Relaxed surfaces of Y4SnN3 (P63/mmc)

Miller indices refer to the conventional cell with roughly a = 3.5 Å, c = 26.5 Å. A slab's termination, or an adsorbate's site, needn't be the most stable one. Unless it was free, the lattice is the bulk crystal's, which may come from another functional.

A (1 0 -1 13) slab (42 N, 14 Sn and 56 Y atoms), relaxed in r2SCAN with the first 39 atoms held:
112
Lattice="3.5056 0 0 1.7528 47.551 0 0 0 27.0077" pbc="T T F"
Y 3.506 33.188 11.448
N 3.506 40.595 11.585
Sn 1.753 46.887 11.875
Y 1.753 27.46 11.997
N 1.753 34.789 12.016
Y 1.753 42.117 12.035
Sn 1.753 22.691 12.157
N 3.506 28.983 12.448
Y 3.506 36.39 12.584
N 3.506 4.787 12.73
Y 3.506 2.425 12.844
Y 3.506 7.312 12.859
N 3.506 9.753 12.863
Y 3.506 12.194 12.867
Y 3.506 17.082 12.882
N 3.506 14.72 12.996
Y 1.753 30.668 13.141
N 1.753 38.075 13.278
Sn 3.506 44.367 13.568
Y 3.506 24.941 13.691
N 3.506 32.269 13.71
Y 3.506 39.597 13.729
Sn 3.506 20.171 13.851
N 1.753 26.463 14.141
Y 1.753 33.87 14.278
N 1.753 2.267 14.423
Y 3.506 47.456 14.537
Y 1.753 4.793 14.553
N 1.753 7.234 14.556
Y 1.753 9.674 14.56
Y 1.753 14.562 14.575
N 1.753 12.2 14.689
Y 3.506 28.148 14.835
N 3.506 35.555 14.971
Sn 1.753 41.847 15.262
Y 1.753 22.421 15.384
N 1.753 29.749 15.403
Y 1.753 37.077 15.422
Sn 1.753 17.651 15.544
Y 1.754 24.267 7.568
Y 1.753 10.303 7.736
Y 1.753 14.818 7.913
Y 1.753 19.575 7.93
N 1.753 12.445 7.977
N 1.753 17.284 8.038
N 1.754 22.153 8.1
Y 3.506 38.294 8.168
Sn 3.506 4.224 8.39
N 3.506 46.057 8.526
Y 1.753 47.287 8.534
Y 1.753 32.554 8.632
Sn 1.753 27.419 8.68
N 1.753 39.707 8.732
N 3.506 9.894 9.233
N 3.506 33.886 9.197
Y 3.506 41.36 9.318
Y 3.506 7.487 9.381
N 3.506 14.795 9.401
Y 3.506 12.403 9.496
Y 3.506 17.201 9.47
N 3.506 19.679 9.47
Y 3.507 22.08 9.464
Y 1.753 35.613 9.753
N 1.753 42.913 9.918
Sn 1.753 2.062 10.014
Y 3.506 44.612 10.084
Sn 3.506 25.245 10.316
Y 3.506 29.918 10.263
N 3.506 37.27 10.251
N 1.753 31.475 10.687
N 1.753 7.379 10.934
Y 1.753 38.854 10.957
Y 1.753 4.989 11.134
Y 1.753 9.847 11.16
N 1.753 12.288 11.249
Y 1.753 19.557 11.235
Y 1.753 14.712 11.256
N 1.753 17.222 11.367
N 3.506 23.979 15.874
Y 3.506 31.386 15.939
Y 3.506 2.304 16.304
Y 3.506 7.148 16.289
Y 3.506 11.974 16.293
Y 1.752 44.955 16.289
N 1.753 47.358 16.303
N 3.506 4.721 16.381
N 3.506 9.603 16.475
Y 1.753 25.69 16.467
N 1.753 33.052 16.698
Y 3.506 34.63 17.138
Sn 3.505 39.398 17.146
N 3.506 27.288 17.174
Y 3.506 19.94 17.348
Sn 3.507 14.885 17.444
N 1.753 21.628 17.501
N 3.505 44.803 17.635
N 1.753 2.189 17.734
Y 1.753 28.943 17.653
N 1.753 7.099 17.803
Y 3.505 47.482 17.838
Y 1.753 4.742 17.87
Y 1.753 9.32 17.992
Y 3.506 23.195 18.106
Y 3.505 42.667 18.056
N 3.506 30.681 18.213
N 1.753 24.847 18.699
Sn 1.753 37.051 18.661
Y 1.753 32.001 18.758
Y 1.755 17.26 18.878
N 3.508 18.487 18.901
Sn 1.753 12.676 19.054
Y 3.506 26.262 19.254

A (1 0 -1 11) slab (36 N, 12 Sn and 48 Y atoms), relaxed in r2SCAN with the first 35 atoms held:
96
Lattice="3.5056 0 0 1.7528 42.646 0 0 0 26.6867" pbc="T T F"
Y 1.753 40.443 11.426
Y 1.753 14.643 11.484
Y 3.506 5.695 11.608
N 1.753 38.098 11.727
Sn 1.753 22.673 11.832
Y 1.753 35.57 11.799
N 1.753 7.248 11.936
N 3.506 16.378 12.042
N 1.753 33.136 11.989
Sn 3.506 0.954 12.147
Y 1.753 30.703 12.179
N 1.753 28.175 12.251
Y 1.753 17.931 12.37
Y 3.506 8.984 12.494
Y 1.753 25.83 12.552
N 1.753 10.625 12.933
Y 3.506 38.066 13.314
Y 3.506 12.266 13.372
Y 1.753 3.318 13.496
N 3.506 35.72 13.615
Sn 3.506 20.296 13.72
Y 3.506 33.192 13.687
N 3.506 4.871 13.825
N 1.753 14.001 13.93
N 3.506 30.759 13.877
Sn 3.506 41.222 14.035
N 3.506 25.798 14.139
Y 3.506 28.325 14.068
Y 3.506 15.554 14.258
Y 1.753 6.606 14.382
Y 3.506 23.452 14.44
N 3.506 8.247 14.821
Y 1.753 35.688 15.202
Y 1.753 9.888 15.261
Y 3.506 0.941 15.384
Y 3.506 2.197 7.438
Y 3.506 10.54 7.855
Sn 1.753 27.435 7.919
N 3.506 0.13 8.118
Y 1.753 40.163 8.133
Sn 3.506 5.396 8.32
N 1.753 11.945 8.284
N 1.753 37.903 8.423
Y 1.753 22.782 8.485
Y 1.753 35.372 8.49
N 3.506 21.557 8.561
Y 1.753 30.788 8.725
N 1.753 33.018 8.741
Y 3.506 13.687 8.81
N 1.753 15.295 9.259
Y 1.753 0.147 9.476
Y 1.753 8.013 9.671
Y 3.506 16.93 9.669
Sn 3.506 25.298 9.67
N 3.506 40.402 9.673
Y 3.506 37.916 9.855
N 3.506 9.603 9.985
N 3.506 35.502 9.974
Sn 1.753 3.358 10.114
N 1.753 18.56 10.207
Y 3.506 20.243 10.233
Y 3.506 33.091 10.247
N 3.506 30.629 10.257
Y 1.753 11.325 10.625
Y 3.506 28.281 10.618
N 3.506 12.992 11.021
Y 1.753 30.825 15.621
N 1.753 33.306 15.596
N 1.753 2.518 15.77
Sn 1.753 17.867 15.788
N 3.506 11.644 15.884
N 1.753 28.408 15.9
Y 1.753 25.987 16.019
Y 3.506 4.249 16.213
Y 1.753 13.233 16.195
N 1.753 23.491 16.197
Sn 1.753 38.717 16.185
Y 1.753 21.095 16.385
N 1.753 5.909 16.793
Y 3.506 7.582 17.145
N 3.506 30.909 17.121
Y 3.506 33.153 17.122
Y 3.506 41.24 17.29
N 3.506 25.988 17.446
Y 3.506 28.548 17.378
N 3.506 0.109 17.547
N 1.753 9.354 17.563
Sn 3.506 15.838 17.57
Y 3.506 23.722 17.723
N 3.506 21.125 17.751
Sn 3.506 36.525 17.909
Y 1.753 1.889 18.022
Y 3.506 10.726 18.017
Y 3.506 19.061 18.441
N 3.506 3.523 18.502
Y 1.753 5.016 18.943

A (1 0 -1 11) slab (36 N, 12 Sn and 48 Y atoms), relaxed in r2SCAN with the first 37 atoms held:
96
Lattice="3.5056 0 0 1.7528 42.646 0 0 0 26.5047" pbc="T T F"
Y 1.753 35.688 11.244
Y 1.753 9.888 11.302
Y 3.506 0.941 11.426
N 1.753 33.343 11.545
Sn 1.753 17.918 11.65
Y 1.753 30.815 11.617
N 1.753 2.494 11.754
N 1.753 28.382 11.807
N 3.506 11.623 11.86
Y 1.753 25.948 11.997
Sn 1.753 38.845 11.965
N 1.753 23.42 12.069
Y 1.753 13.177 12.188
Y 3.506 4.229 12.312
Y 1.753 21.075 12.37
N 1.753 5.87 12.751
Y 3.506 33.311 13.132
Y 3.506 7.511 13.19
Y 3.506 41.209 13.314
N 3.506 30.965 13.433
Sn 3.506 15.541 13.538
Y 3.506 28.438 13.505
N 3.506 0.116 13.643
N 1.753 9.246 13.748
N 3.506 26.004 13.695
Y 3.506 23.571 13.886
Sn 3.506 36.468 13.853
N 3.506 21.043 13.957
Y 3.506 10.799 14.076
Y 1.753 1.851 14.2
Y 3.506 18.697 14.258
N 3.506 3.492 14.639
Y 1.753 30.933 15.02
Y 1.753 5.133 15.079
Y 1.753 38.832 15.202
N 1.753 28.588 15.321
Y 1.753 26.06 15.393
Y 3.506 5.795 7.686
Sn 1.753 22.612 7.753
N 1.753 37.451 7.884
Y 1.753 35.337 8.002
N 1.753 7.196 8.1
Sn 3.506 0.736 8.189
Y 1.753 18.025 8.295
Y 1.753 30.587 8.313
N 1.753 32.896 8.274
N 3.506 16.8 8.372
Y 1.753 25.99 8.549
Y 3.506 8.939 8.626
N 1.753 28.186 8.569
Y 3.506 38.13 8.912
N 1.753 10.543 9.075
Y 1.753 3.265 9.505
Y 3.506 12.177 9.487
Sn 3.506 20.516 9.519
N 3.506 35.519 9.609
Y 3.506 33.087 9.678
N 3.506 4.878 9.813
N 3.506 30.689 9.84
Sn 3.506 41.259 9.891
N 1.753 13.804 10.025
Y 3.506 15.488 10.047
N 3.506 25.84 10.093
Y 3.506 28.3 10.07
Y 1.753 6.577 10.448
Y 3.506 23.512 10.45
N 3.506 8.245 10.839
Sn 1.753 13.093 15.615
N 3.506 40.405 15.596
N 3.506 6.888 15.702
N 1.753 23.604 15.681
Y 1.753 21.164 15.758
Sn 1.753 34.018 15.931
Y 1.753 8.478 16.011
N 1.753 18.697 15.997
Y 1.753 42.14 16.033
Y 1.753 16.308 16.187
N 1.753 1.152 16.612
Y 3.506 28.671 16.923
Y 3.506 2.828 16.966
Y 3.506 36.475 17.113
N 3.506 21.16 17.218
Y 3.506 23.442 17.299
N 3.506 26.222 17.255
N 1.753 4.598 17.381
Sn 3.506 11.071 17.395
N 1.753 37.997 17.365
Y 3.506 18.906 17.529
N 3.506 16.353 17.562
Sn 3.506 31.963 17.685
Y 3.506 5.971 17.834
Y 3.506 39.776 17.843
Y 3.506 14.29 18.261
N 1.753 41.412 18.321
Y 1.753 26.209 18.65
Y 1.753 0.26 18.764

A (1 0 -1 10) slab (36 N, 12 Sn and 48 Y atoms), relaxed in r2SCAN with the first 36 atoms held:
96
Lattice="3.5056 0 0 0 40.3128 0 0 0 27.1521" pbc="T T F"
N 1.753 29.252 11.513
Y 1.753 2.492 11.645
Y 1.753 26.73 11.703
Sn 1.753 34.768 11.674
N 0 4.152 12.007
N 1.753 24.308 12.007
Sn 1.753 13.849 12.339
Y 1.753 21.886 12.311
Y 1.753 5.812 12.368
N 1.753 19.365 12.501
N 0 7.571 12.844
Y 1.753 17.036 12.911
Y 0 37.192 12.911
Y 1.753 9.138 13.099
Y 0 29.294 13.099
N 1.753 38.759 13.166
N 0 26.965 13.51
Y 0 0.206 13.642
Y 0 24.444 13.7
Sn 0 32.481 13.671
N 1.753 1.865 14.004
N 0 22.022 14.004
Sn 0 11.563 14.337
Y 0 19.6 14.308
Y 0 3.525 14.366
N 0 17.078 14.498
N 1.753 5.285 14.842
Y 0 14.75 14.909
Y 1.753 34.906 14.909
Y 0 6.851 15.097
Y 1.753 27.008 15.097
N 0 36.473 15.164
N 1.753 24.679 15.507
Y 1.753 38.232 15.64
Y 1.753 22.157 15.697
Sn 1.753 30.195 15.668
Y 1.753 30.909 7.746
Sn 1.753 39.094 7.722
Y 1.753 7.205 7.755
N 0 8.713 8.134
Sn 1.753 18.357 8.211
N 1.753 28.801 8.244
Y 1.753 26.337 8.426
Y 1.753 10.372 8.551
N 1.753 23.998 8.769
Y 0 1.471 8.902
N 0 12.162 8.945
Y 1.753 21.788 8.862
Y 0 33.798 8.948
Y 1.753 13.689 9.112
N 1.753 2.934 9.329
N 0 31.448 9.418
Sn 0 37.043 9.455
Y 0 4.67 9.646
Y 0 28.933 9.716
N 1.753 6.407 9.926
N 0 26.544 9.903
Sn 0 16.271 10.064
Y 0 24.159 10.288
Y 0 8.081 10.441
N 0 21.689 10.413
N 1.753 9.842 10.819
Y 0 19.367 10.858
Y 1.753 39.485 10.908
Y 1.753 31.584 11.047
N 0 0.741 11.167
Y 0 11.447 11.163
N 1.753 19.731 15.893
N 0 39.9 16.028
Y 1.753 1.275 16.345
Y 1.753 17.366 16.331
Sn 1.753 9.215 16.496
N 1.753 14.792 16.591
N 0 3.019 16.897
Y 1.753 12.43 16.951
Y 0 24.766 17.048
Y 1.753 4.626 17.14
N 1.753 34.387 17.1
Y 0 32.726 17.15
N 0 22.567 17.519
Y 0 36.043 17.564
N 0 17.241 17.742
Sn 0 27.891 17.692
N 1.753 37.688 17.897
Y 0 19.665 17.996
Y 0 15.103 18.149
N 0 12.509 18.311
Y 0 39.318 18.271
Sn 0 7.268 18.378
N 1.753 0.768 18.709
N 0 31.522 18.902
Y 1.753 30.3 18.997
Y 0 2.196 19.074
Y 0 10.488 19.107
N 1.753 20.391 19.1
Y 1.753 22.394 19.055
